Relaxed crystal structures

YbInBi (P4/nmm), relaxed in r2SCAN:
{"group": "P4/nmm", "origin": 2, "cell": {"a": 4.424, "c": 8.925}, "sites": [["In", "2a", 0.75, 0.25, 0], ["Yb", "2c", 0.25, 0.25, 0.3204], ["Bi", "2c", 0.25, 0.25, 0.6814]]}

KYbIn5 (P4/mmm), relaxed in r2SCAN:
{"group": "P4/mmm", "cell": {"a": 4.486, "c": 10.991}, "sites": [["Yb", "1a", 0, 0, 0], ["K", "1d", 0.5, 0.5, 0.5], ["In", "1c", 0.5, 0.5, 0], ["In", "4i", 0, 0.5, 0.2208]]}

YbIn2Te3 (I4/mmm), relaxed in r2SCAN:
{"group": "I4/mmm", "cell": {"a": 4.391, "c": 19.473}, "sites": [["Yb", "2a", 0, 0, 0], ["In", "4e", 0, 0, 0.3319], ["Te", "2b", 0, 0, 0.5], ["Te", "4e", 0, 0, 0.1637]]}

SrYbIn4 (P-6m2), relaxed in r2SCAN:
{"group": "P-6m2", "cell": {"a": 4.955, "c": 7.909}, "sites": [["Yb", "1a", 0, 0, 0], ["Sr", "1b", 0, 0, 0.5], ["In", "2h", "1/3", "2/3", 0.1944], ["In", "2i", "2/3", "1/3", 0.2857]]}

NaYbIn4 (P-6m2), relaxed in PBE:
{"group": "P-6m2", "cell": {"a": 4.937, "c": 7.743}, "sites": [["Yb", "1a", 0, 0, 0], ["Na", "1b", 0, 0, 0.5], ["In", "2h", "1/3", "2/3", 0.2021], ["In", "2i", "2/3", "1/3", 0.2968]]}

BaYbIn4 (P-6m2), relaxed in PBE:
{"group": "P-6m2", "cell": {"a": 5.078, "c": 8.217}, "sites": [["Yb", "1a", 0, 0, 0], ["Ba", "1b", 0, 0, 0.5], ["In", "2h", "1/3", "2/3", 0.1889], ["In", "2i", "2/3", "1/3", 0.2691]]}

SrYbIn2Sn2 (P-6m2), relaxed in PBE:
{"group": "P-6m2", "cell": {"a": 4.787, "c": 9.37}, "sites": [["Yb", "1a", 0, 0, 0], ["Sr", "1b", 0, 0, 0.5], ["In", "2h", "1/3", "2/3", 0.1715], ["Sn", "2i", "2/3", "1/3", 0.2717]]}

NaLiYbIn4 (P-6m2), relaxed in PBE:
{"group": "P-6m2", "cell": {"a": 4.986, "c": 8.236}, "sites": [["Yb", "1a", 0, 0, 0], ["Na", "1b", 0, 0, 0.5], ["Li", "1d", "1/3", "2/3", 0.5], ["In", "2h", "1/3", "2/3", 0.1806], ["In", "2i", "2/3", "1/3", 0.2987]]}

CaYbIn4 (P-6m2), relaxed in r2SCAN:
{"group": "P-6m2", "cell": {"a": 4.894, "c": 7.697}, "sites": [["Yb", "1a", 0, 0, 0], ["Ca", "1b", 0, 0, 0.5], ["In", "2h", "1/3", "2/3", 0.2001], ["In", "2i", "2/3", "1/3", 0.2958]]}

LaYbIn4 (P-6m2), relaxed in PBE:
{"group": "P-6m2", "cell": {"a": 5.069, "c": 7.469}, "sites": [["Yb", "1a", 0, 0, 0], ["La", "1b", 0, 0, 0.5], ["In", "2h", "1/3", "2/3", 0.208], ["In", "2i", "2/3", "1/3", 0.2724]]}

BaYbIn2Sn2 (P-6m2), relaxed in r2SCAN:
{"group": "P-6m2", "cell": {"a": 4.764, "c": 9.606}, "sites": [["Yb", "1a", 0, 0, 0], ["Ba", "1b", 0, 0, 0.5], ["In", "2h", "1/3", "2/3", 0.1645], ["Sn", "2i", "2/3", "1/3", 0.2588]]}

BaYbIn2Pb2 (P-6m2), relaxed in r2SCAN:
{"group": "P-6m2", "cell": {"a": 4.861, "c": 9.608}, "sites": [["Yb", "1a", 0, 0, 0], ["Ba", "1b", 0, 0, 0.5], ["In", "2h", "1/3", "2/3", 0.1614], ["Pb", "2i", "2/3", "1/3", 0.2672]]}
